Relaxed point defects in Mg2C3 (Pnnm)

Each is one defect in a periodic cell, named by the atoms that it adds and removes. Nearby atoms may have rearranged, and its site needn't be the most stable one. Unless it was free, the lattice is the bulk crystal's, which may come from another functional.

One interstitial S atom (C48Mg32S), loosely relaxed in r2SCAN:
81
Lattice="-10.5282 0 0 -5.2641 -6.4013 7.435 -5.2641 6.4013 7.435" pbc="T T T"
Mg -12.601 -1.327 3.496
Mg -7.352 -1.4 3.71
C -9.45 -0.783 3.713
C -4.157 -0.773 3.657
C -5.269 -0.058 3.735
C -10.535 -0.031 3.735
C -11.629 0.719 3.755
C -6.378 0.652 3.813
Mg -8.466 1.248 3.828
Mg -3.196 1.318 3.777
C -12.084 -2.504 5.205
C -13.184 -3.217 5.364
Mg -4.757 -1.896 5.509
C -12.066 3.95 5.536
Mg -9.951 4.547 5.543
Mg -11.121 -4.581 5.633
Mg -5.836 -4.564 5.592
C -9.01 -3.985 5.617
C -14.264 -3.949 5.584
C -7.921 -3.235 5.596
C -6.831 -2.482 5.572
Mg -9.97 -1.905 5.576
Mg -11.079 1.903 5.563
Mg -5.831 1.877 5.59
C -14.254 2.461 5.605
C -8.979 2.477 5.581
C -13.158 3.207 5.566
C -7.879 3.214 5.58
C -6.781 3.948 5.581
Mg -4.682 4.547 5.554
Mg -12.722 -0.971 6.738
C -14.732 -0.7 7.314
C -15.776 -6.395 7.435
C -6.347 -5.656 7.448
Mg -7.326 -1.3 7.411
C -9.399 -0.652 7.408
C -10.503 0.065 7.404
C -5.292 0.058 7.381
C -11.613 0.809 7.391
Mg -8.46 1.398 7.438
Mg -12.617 5.023 7.416
Mg -7.298 5.068 7.385
C -9.377 5.615 7.397
C -14.687 5.66 7.419
C -10.507 6.306 7.437
C -11.631 -5.814 7.481
Mg -8.458 -5.101 7.453
Mg -13.652 -5.003 7.481
C -6.371 0.801 7.468
Mg -13.752 1.424 7.502
S -11.767 -2.784 7.845
C -6.803 -2.429 9.249
Mg -15.19 -1.854 9.209
C -7.887 3.197 9.243
C -6.786 3.927 9.17
Mg -9.96 4.512 9.242
Mg -16.457 -4.564 9.323
C -8.937 -4.002 9.339
C -7.876 -3.207 9.292
Mg -9.943 -1.903 9.263
Mg -11.088 1.845 9.29
Mg -16.371 1.871 9.341
C -8.983 2.458 9.315
C -13.162 3.191 9.316
C -12.062 3.921 9.277
Mg -15.221 4.535 9.262
Mg -11.006 -4.722 9.372
C -14.382 -4.016 9.428
C -14.269 2.464 9.354
C -13.27 -3.398 9.641
C -12.078 -2.768 9.703
Mg -17.848 -1.343 11.115
C -14.693 -0.754 11.104
C -9.433 -0.757 11.115
C -15.791 -0.013 11.141
C -10.525 -0.01 11.131
Mg -12.586 -1.304 11.222
C -16.888 0.725 11.178
C -11.619 0.742 11.151
Mg -13.741 1.331 11.176
Mg -8.463 1.33 11.156

One interstitial S atom (C48Mg32S, charge -1, atomic moments summing to 0.6 μB), loosely relaxed in r2SCAN:
81
Lattice="-10.5282 0 0 -5.2641 -6.4013 7.435 -5.2641 6.4013 7.435" pbc="T T T"
Mg -12.592 -1.339 3.709
Mg -7.345 -1.337 3.675
C -9.46 -0.759 3.719
C -4.15 -0.726 3.687
C -10.547 0.002 3.71
C -5.251 0 3.723
C -11.63 0.756 3.707
Mg -3.201 1.349 3.691
C -6.353 0.73 3.753
Mg -8.444 1.247 3.927
C -3.68 -3.856 5.047
C -13.115 -3.176 5.268
Mg -11.114 -4.528 5.544
C -7.926 -3.193 5.549
C -6.874 -2.398 5.513
Mg -5.794 -4.504 5.577
C -9.002 -3.976 5.588
C -12.04 -2.443 5.555
Mg -9.95 -1.885 5.578
Mg -4.716 -1.808 5.559
Mg -11.109 1.861 5.575
Mg -5.829 1.861 5.599
C -14.261 2.479 5.555
C -13.164 3.215 5.565
C -7.915 3.184 5.611
C -6.818 3.923 5.561
C -12.062 3.95 5.58
Mg -9.961 4.517 5.556
Mg -4.72 4.553 5.578
C -9.014 2.454 5.665
C -6.466 -5.82 7.43
C -11.606 -5.652 7.429
Mg -13.631 -5.169 7.425
Mg -8.498 -5.104 7.431
S -15.097 -3.391 7.432
Mg -12.657 -1.375 7.432
Mg -7.336 -1.327 7.431
C -9.457 -0.77 7.43
C -14.648 -0.514 7.431
C -10.541 -0.011 7.43
C -5.268 0.112 7.43
C -11.614 0.761 7.43
C -6.43 0.767 7.43
Mg -8.494 1.296 7.43
Mg -13.678 1.415 7.43
Mg -12.59 5.042 7.432
Mg -7.383 4.977 7.431
C -9.472 5.596 7.43
C -14.696 5.664 7.43
C -5.333 6.327 7.43
C -10.536 6.369 7.43
C -9.014 2.454 9.196
C -7.914 3.183 9.25
Mg -16.323 -4.505 9.285
Mg -11.115 -4.528 9.316
C -9.002 -3.976 9.273
C -7.926 -3.193 9.312
C -12.039 -2.443 9.308
C -6.874 -2.398 9.349
Mg -9.95 -1.884 9.284
Mg -15.244 -1.806 9.304
Mg -16.357 1.86 9.261
Mg -11.109 1.86 9.287
C -14.261 2.479 9.306
C -13.164 3.215 9.297
C -12.062 3.95 9.283
C -6.818 3.922 9.301
Mg -9.961 4.518 9.306
Mg -15.247 4.554 9.285
C -13.116 -3.174 9.595
C -14.209 -3.853 9.816
Mg -8.444 1.247 10.933
C -9.46 -0.759 11.145
C -15.779 0 11.139
C -16.882 0.73 11.108
Mg -17.874 -1.338 11.186
Mg -12.592 -1.338 11.153
C -14.678 -0.725 11.177
C -10.547 0.002 11.153
C -11.63 0.756 11.156
Mg -13.729 1.349 11.169

One interstitial Na atom (C108Mg72Na, charge +1), relaxed in r2SCAN:
181
Lattice="5.2641 6.4013 11.1525 -5.2641 -6.4013 11.1525 5.2641 -12.8026 3.7175" pbc="T T T"
C 1.537 -3.947 1.855
Mg 0.568 -1.875 1.863
Mg 3.149 -7.672 3.715
Mg 2.045 -5.038 3.716
C 1.098 -0.758 3.719
C -0.003 -0.03 3.769
C 2.661 -9.598 5.585
C 3.76 -8.846 5.571
Mg -0.568 -4.54 5.577
C 1.541 -3.951 5.578
C -2.63 -3.206 5.578
C 2.634 -3.2 5.577
C -1.534 -2.464 5.576
C 3.725 -2.449 5.578
Mg 0.573 -1.872 5.584
Mg 4.664 -11.036 5.77
Mg 3.183 -14.171 7.44
Mg 3.191 -7.734 7.447
C 1.092 -7.149 7.434
C 0 -6.401 7.435
C -1.093 -5.653 7.436
C 4.165 -5.645 7.439
Mg 2.052 -5.052 7.442
Mg 3.202 -1.337 7.437
C 1.088 -0.754 7.435
C 4.171 0.749 7.438
Mg 2.061 1.338 7.442
C 4.148 -12.109 7.541
Mg 2.04 -11.489 7.472
C 5.267 -6.372 7.487
Mg -0.574 -10.93 9.287
Mg 4.697 -10.934 9.335
C 6.804 -10.354 9.294
C 1.533 -10.338 9.295
C 2.629 -9.596 9.292
C -1.542 -8.851 9.293
C 3.726 -8.851 9.294
Mg 0.567 -8.262 9.293
Mg 5.833 -8.272 9.332
Mg -0.569 -4.54 9.29
Mg 4.688 -4.524 9.3
C 1.53 -3.945 9.301
C 2.624 -3.195 9.298
C -1.574 -2.453 9.278
C 3.716 -2.447 9.297
Mg 0.558 -1.862 9.29
Mg 5.826 -1.854 9.288
Mg 4.69 1.862 9.292
C 3.724 3.957 9.3
C 1.115 -13.495 11.047
Mg 3.222 -14.114 11.115
C 0.002 -12.772 11.101
Mg 2.079 -11.434 11.149
Mg 8.448 -7.771 11.146
Mg 7.303 -5.088 11.115
C 5.267 -12.796 11.165
C -1.1 -12.044 11.151
C 4.18 -12.039 11.178
Mg -2.046 -7.763 11.154
Mg 3.212 -7.742 11.16
C -4.176 -7.162 11.151
C 1.102 -7.159 11.155
C 6.344 -7.164 11.175
C -5.24 -6.377 11.152
C 0.014 -6.41 11.154
C 5.259 -6.405 11.163
C -1.077 -5.658 11.153
C 4.174 -5.644 11.152
Mg -3.151 -5.129 11.154
Mg 2.063 -5.058 11.156
Mg 3.192 -1.34 11.155
C 1.075 -0.757 11.153
C 6.355 -0.749 11.151
C 5.26 -0.001 11.152
C 4.168 0.747 11.152
Mg 2.059 1.329 11.152
Mg 0.599 -14.568 12.818
C 1.502 -16.758 13.016
C 2.601 -16.007 13.002
Mg -0.57 -10.926 13.007
Mg 4.694 -10.94 13.031
C 1.54 -10.359 13.02
C 6.806 -10.351 13.021
C -2.633 -9.602 13.011
C 2.632 -9.607 13.023
C 7.897 -9.599 13.022
C -1.538 -8.854 13.016
C 3.723 -8.855 13.023
Mg 0.577 -8.267 13.019
Mg 5.836 -8.265 13.03
Mg -0.566 -4.543 13.018
Mg 4.703 -4.537 13.007
C 1.535 -3.944 13.013
C 6.835 -3.947 12.995
C 2.631 -3.2 13.011
C 7.924 -3.196 13
C -1.572 -2.454 13.027
C 3.728 -2.456 13.009
Mg 0.56 -1.863 13.015
Mg 5.829 -1.858 13.004
Mg 4.686 1.866 13.004
C 3.723 3.958 13.003
Na -0.005 -16.004 14.868
Mg 3.181 -14.15 14.871
C 1.033 -13.634 14.87
C -0.026 -12.826 14.871
C 5.244 -12.814 14.871
C 4.147 -12.07 14.87
C -1.089 -12.041 14.872
Mg 2.04 -11.483 14.872
Mg -2.051 -7.742 14.873
Mg 3.203 -7.73 14.87
Mg 8.487 -7.721 14.868
C 1.095 -7.147 14.871
C 6.38 -7.133 14.87
C 0.002 -6.399 14.87
C 5.283 -6.389 14.869
C -1.092 -5.652 14.871
C 4.188 -5.643 14.87
C 9.494 -5.57 14.87
Mg -3.189 -5.069 14.883
Mg 2.07 -5.061 14.867
Mg 7.346 -5.054 14.87
Mg 3.201 -1.343 14.866
C 1.089 -0.757 14.871
C 6.34 -0.743 14.869
C 0.005 0.004 14.859
C 5.249 0.01 14.869
C 4.161 0.759 14.868
Mg 2.051 1.341 14.862
C 1.503 -16.757 16.726
C 2.603 -16.007 16.739
Mg -0.571 -10.923 16.737
Mg 4.691 -10.938 16.709
C 1.539 -10.358 16.722
C 6.804 -10.348 16.717
C 2.63 -9.605 16.718
C 7.895 -9.597 16.717
C 3.721 -8.852 16.719
Mg 0.574 -8.263 16.73
Mg 5.833 -8.264 16.71
Mg -0.562 -4.548 16.734
Mg 4.704 -4.538 16.733
C 1.548 -3.954 16.726
C 6.837 -3.948 16.745
C -2.627 -3.209 16.727
C 2.64 -3.205 16.725
C -1.531 -2.467 16.727
C 3.733 -2.455 16.722
Mg 0.576 -1.877 16.723
Mg 5.832 -1.861 16.732
Mg 0.599 -14.569 16.92
C -0.004 -0.029 18.535
Mg 3.224 -14.116 18.624
C 4.183 -12.04 18.564
Mg 2.079 -11.434 18.593
Mg 3.202 -7.739 18.58
C 1.093 -7.15 18.585
C 6.347 -7.164 18.563
C 0 -6.401 18.587
C 5.26 -6.407 18.576
C 4.175 -5.646 18.588
Mg 2.062 -5.064 18.586
Mg 3.212 -1.348 18.581
C 1.099 -0.756 18.584
Mg 2.073 1.334 18.575
C 1.116 -13.497 18.691
Mg 4.694 -10.931 20.406
C 6.801 -10.352 20.447
C 1.531 -10.336 20.447
C 2.627 -9.594 20.448
C 3.723 -8.849 20.445
Mg 5.83 -8.27 20.406
C 1.538 -3.951 20.445
C 2.63 -3.201 20.446
Mg 0.57 -1.879 20.439
C 4.147 -12.109 22.2
Mg 3.188 -7.733 22.291
Mg 2.049 -5.06 22.302
Mg 4.662 -11.037 23.971
C 3.76 -8.847 24.166

One interstitial N atom (C48Mg32N, charge -3), loosely relaxed in r2SCAN:
81
Lattice="-10.5282 0 0 -5.2641 -6.4013 7.435 -5.2641 6.4013 7.435" pbc="T T T"
Mg -12.646 -1.26 3.536
C -5.319 0.047 3.648
C -6.396 0.8 3.649
C -4.228 -0.712 3.663
C -10.526 -0.033 3.746
C -11.609 0.738 3.709
Mg -8.5 1.344 3.67
Mg -7.334 -1.339 3.761
C -9.453 -0.797 3.78
Mg -3.208 1.323 3.753
C -12.269 -2.389 5.212
C -13.275 -3.197 5.367
C -8.882 -3.997 5.454
C -7.842 -3.196 5.511
Mg -4.65 -1.893 5.53
Mg -5.836 1.856 5.545
C -8.991 2.481 5.548
C -12.092 3.911 5.546
Mg -4.701 4.515 5.542
Mg -5.875 -4.51 5.572
C -14.313 -4.024 5.591
C -6.768 -2.401 5.59
Mg -11.084 1.814 5.582
C -14.264 2.406 5.603
C -13.177 3.156 5.569
C -7.894 3.219 5.587
C -6.794 3.949 5.64
Mg -10.006 4.557 5.594
Mg -11.16 -4.366 5.871
Mg -10.057 -1.979 5.855
C -11.77 -5.922 7.432
C -6.381 -5.634 7.43
Mg -13.8 -5.118 7.428
Mg -8.551 -4.966 7.429
N -10.831 -3.072 7.433
Mg -12.476 -1.771 7.43
Mg -7.256 -1.283 7.432
C -14.665 -0.835 7.427
C -9.264 -0.52 7.427
C -15.719 -0.036 7.428
C -10.428 0.084 7.429
C -11.604 0.708 7.43
C -6.247 0.778 7.429
Mg -13.69 1.199 7.428
Mg -8.358 1.434 7.431
Mg -12.706 4.942 7.428
Mg -7.345 5.115 7.43
C -14.786 5.585 7.429
C -9.426 5.657 7.431
C -10.607 6.285 7.432
C -5.318 6.384 7.43
Mg -11.159 -4.37 8.992
Mg -10.05 -1.971 9.009
C -6.796 3.948 9.219
Mg -16.404 -4.515 9.292
C -14.312 -4.025 9.27
C -6.767 -2.404 9.272
Mg -15.175 -1.887 9.33
Mg -11.083 1.811 9.281
Mg -16.366 1.852 9.322
C -14.263 2.406 9.256
C -8.993 2.482 9.312
C -13.175 3.155 9.29
C -7.896 3.219 9.273
C -12.09 3.911 9.313
Mg -15.23 4.515 9.318
Mg -10.005 4.558 9.269
C -8.881 -3.998 9.408
C -7.841 -3.198 9.351
C -13.273 -3.199 9.493
C -12.267 -2.391 9.648
Mg -17.865 -1.337 11.099
C -9.453 -0.794 11.088
C -10.525 -0.03 11.122
Mg -13.737 1.319 11.109
C -14.758 -0.716 11.204
C -15.848 0.044 11.219
C -11.608 0.742 11.158
C -16.925 0.797 11.219
Mg -8.499 1.345 11.192
Mg -12.646 -1.256 11.323

One interstitial N atom (C48Mg32N, charge -1), loosely relaxed in r2SCAN:
81
Lattice="-10.5282 0 0 -5.2641 -6.4013 7.435 -5.2641 6.4013 7.435" pbc="T T T"
Mg -12.606 -1.389 3.712
Mg -7.327 -1.352 3.691
C -4.178 -0.831 3.708
C -9.438 -0.726 3.673
C -5.253 -0.06 3.734
C -10.555 -0.011 3.706
C -6.32 0.717 3.748
Mg -3.263 1.274 3.75
C -11.684 0.678 3.754
Mg -8.428 1.322 3.751
Mg -9.976 -1.839 5.546
Mg -11.121 1.865 5.548
C -13.182 3.212 5.546
C -7.924 3.196 5.508
C -6.825 3.931 5.478
C -12.094 3.961 5.54
Mg -9.987 4.528 5.49
Mg -4.725 4.562 5.526
Mg -11.134 -4.512 5.588
Mg -5.846 -4.549 5.596
C -14.26 -3.937 5.577
C -9.019 -3.934 5.565
C -13.167 -3.193 5.576
C -7.919 -3.198 5.572
C -6.82 -2.459 5.563
C -12.07 -2.445 5.577
Mg -4.696 -1.886 5.586
Mg -5.837 1.876 5.561
C -14.271 2.461 5.566
C -9.027 2.463 5.56
C -6.493 -5.796 7.311
Mg -8.554 -5.149 7.348
Mg -7.321 -1.258 7.344
C -9.398 -0.636 7.326
C -11.661 -5.645 7.424
Mg -12.538 -1.317 7.44
C -14.695 -0.746 7.426
C -15.775 0.018 7.425
C -10.512 0.073 7.373
C -11.626 0.785 7.422
C -6.328 0.791 7.42
Mg -13.742 1.35 7.425
Mg -8.449 1.395 7.405
Mg -7.404 4.991 7.356
Mg -12.632 5.082 7.398
C -14.751 5.649 7.399
C -9.518 5.595 7.369
C -5.356 6.335 7.36
Mg -13.851 -5.024 7.509
N -14.999 -4.01 8.878
Mg -16.75 -4.7 9.229
Mg -15.331 -2.025 9.207
Mg -11.139 -4.476 9.281
C -8.914 -4.132 9.265
C -7.968 -3.201 9.261
C -12.802 -2.921 9.298
C -7.033 -2.265 9.254
C -11.678 -2.231 9.254
Mg -9.695 -1.721 9.25
Mg -16.359 1.87 9.289
Mg -11.115 1.869 9.283
C -14.268 2.461 9.28
C -9.007 2.454 9.287
C -13.179 3.211 9.269
C -7.912 3.198 9.274
C -6.819 3.944 9.255
C -12.089 3.961 9.255
Mg -9.988 4.534 9.258
Mg -15.245 4.559 9.258
C -13.74 -3.833 9.469
Mg -12.574 -1.335 11.037
C -14.725 -0.772 11.057
C -15.789 0.013 11.108
C -11.636 0.788 11.144
Mg -13.756 1.344 11.142
Mg -17.854 -1.26 11.17
C -9.413 -0.644 11.185
C -10.525 0.073 11.169
C -16.86 0.796 11.158
Mg -8.45 1.387 11.166
C -15.855 -0.023 14.83

One interstitial N atom (C48Mg32N, charge +1), loosely relaxed in r2SCAN:
81
Lattice="-10.5282 0 0 -5.2641 -6.4013 7.435 -5.2641 6.4013 7.435" pbc="T T T"
C -6.368 0.773 3.64
Mg -12.605 -1.306 3.701
Mg -7.348 -1.307 3.705
C -9.442 -0.72 3.708
C -4.182 -0.718 3.701
C -10.54 0.02 3.695
C -5.277 0.026 3.665
C -11.638 0.758 3.695
Mg -8.478 1.364 3.688
Mg -3.214 1.358 3.705
Mg -5.862 -4.466 5.546
C -14.311 -3.847 5.53
C -13.208 -3.113 5.543
C -13.173 3.152 5.54
C -7.881 3.174 5.545
C -12.063 3.875 5.509
C -6.78 3.907 5.519
Mg -9.98 4.426 5.482
Mg -4.697 4.51 5.499
Mg -11.141 -4.371 5.585
C -9.016 -3.92 5.613
C -7.928 -3.158 5.591
C -12.109 -2.373 5.559
C -6.844 -2.402 5.568
Mg -9.97 -1.791 5.58
Mg -4.729 -1.794 5.577
Mg -11.099 1.807 5.569
Mg -5.85 1.83 5.56
C -14.281 2.432 5.581
C -8.979 2.435 5.57
C -5.264 -6.378 7.431
C -6.306 -5.561 7.443
Mg -13.939 -4.92 7.424
Mg -12.619 -1.319 7.443
Mg -7.346 -1.3 7.434
C -14.723 -0.726 7.444
C -9.449 -0.707 7.435
C -10.551 0.027 7.437
C -5.286 0.022 7.445
C -11.653 0.76 7.437
C -6.377 0.771 7.445
Mg -13.763 1.331 7.445
Mg -8.473 1.359 7.44
Mg -12.75 4.788 7.4
Mg -7.034 4.956 7.413
C -9.12 5.45 7.395
C -14.761 5.594 7.418
C -11.497 -6.247 7.467
N -11.881 -5.006 7.498
Mg -8.386 -4.961 7.466
C -10.154 6.131 7.617
Mg -16.375 -4.463 9.337
Mg -11.12 -4.346 9.33
C -14.286 -3.858 9.336
C -9.003 -3.893 9.306
C -13.194 -3.103 9.337
C -7.91 -3.139 9.302
C -6.823 -2.389 9.299
C -12.11 -2.346 9.332
Mg -15.238 -1.791 9.319
Mg -9.973 -1.771 9.294
Mg -16.384 1.842 9.327
Mg -11.113 1.816 9.295
C -14.278 2.436 9.317
C -8.995 2.45 9.304
C -13.178 3.167 9.329
C -7.898 3.193 9.311
C -12.071 3.898 9.331
C -6.795 3.926 9.326
Mg -15.226 4.524 9.347
Mg -9.993 4.435 9.437
Mg -17.87 -1.301 11.164
Mg -12.612 -1.29 11.181
C -14.72 -0.707 11.216
C -9.441 -0.703 11.158
C -15.814 0.039 11.239
C -10.541 0.034 11.176
C -11.639 0.772 11.179
Mg -13.749 1.362 11.194
Mg -8.486 1.373 11.182
C -16.905 0.788 11.252

One interstitial N atom (C48Mg32N, atomic moments summing to 0.5 μB), loosely relaxed in r2SCAN:
81
Lattice="-10.5282 0 0 -5.2641 -6.4013 7.435 -5.2641 6.4013 7.435" pbc="T T T"
C -6.336 0.764 3.638
Mg -12.612 -1.394 3.72
Mg -7.3 -1.369 3.687
C -9.424 -0.781 3.682
C -4.198 -0.801 3.718
C -10.537 -0.065 3.722
C -5.268 -0.021 3.679
Mg -8.468 1.273 3.701
C -11.651 0.647 3.76
Mg -3.213 1.26 3.755
Mg -5.834 -4.56 5.54
C -6.784 -2.472 5.55
Mg -5.815 1.866 5.513
C -14.247 2.439 5.543
C -8.987 2.457 5.497
C -13.156 3.185 5.537
C -7.89 3.196 5.503
C -12.065 3.933 5.545
C -6.791 3.935 5.519
Mg -4.685 4.527 5.535
Mg -11.104 -4.523 5.581
C -14.258 -3.959 5.596
C -8.988 -3.939 5.56
C -13.163 -3.21 5.596
C -7.886 -3.205 5.563
C -12.072 -2.463 5.59
Mg -9.948 -1.86 5.56
Mg -4.676 -1.886 5.586
Mg -11.092 1.839 5.551
Mg -9.978 4.518 5.564
C -6.394 -5.752 7.327
Mg -8.476 -5.137 7.335
Mg -7.252 -1.277 7.345
C -9.335 -0.647 7.313
C -11.631 -5.668 7.417
Mg -13.759 -5.136 7.399
C -14.67 -0.76 7.427
C -15.747 0.014 7.404
C -10.463 0.04 7.372
C -11.589 0.737 7.421
C -6.296 0.786 7.38
Mg -13.715 1.336 7.407
Mg -8.414 1.391 7.377
Mg -12.584 5.023 7.411
Mg -7.346 5.003 7.395
C -14.702 5.615 7.406
C -9.46 5.613 7.414
C -5.283 6.334 7.366
C -10.545 6.376 7.417
Mg -12.505 -1.33 7.458
N -11.391 -2.462 8.947
Mg -10.968 -4.479 9.205
Mg -9.595 -1.728 9.211
Mg -16.695 -4.712 9.26
C -14.67 -4.179 9.272
C -8.776 -4.125 9.266
C -13.545 -3.555 9.34
C -7.829 -3.198 9.267
C -6.859 -2.295 9.265
Mg -15.203 -1.851 9.307
Mg -11.087 1.85 9.261
Mg -16.353 1.867 9.263
C -14.25 2.442 9.265
C -8.987 2.448 9.268
C -13.155 3.185 9.269
C -7.895 3.197 9.273
C -12.061 3.929 9.27
C -6.802 3.944 9.276
Mg -15.222 4.52 9.265
Mg -9.966 4.521 9.274
C -12.643 -2.543 9.438
C -10.52 -0.003 11.123
C -11.627 0.729 11.106
C -16.904 0.822 11.143
Mg -13.745 1.368 11.129
Mg -8.47 1.371 11.149
Mg -17.815 -1.282 11.178
Mg -12.663 -1.267 11.205
C -14.752 -0.708 11.197
C -9.401 -0.709 11.156
C -15.827 0.061 11.175
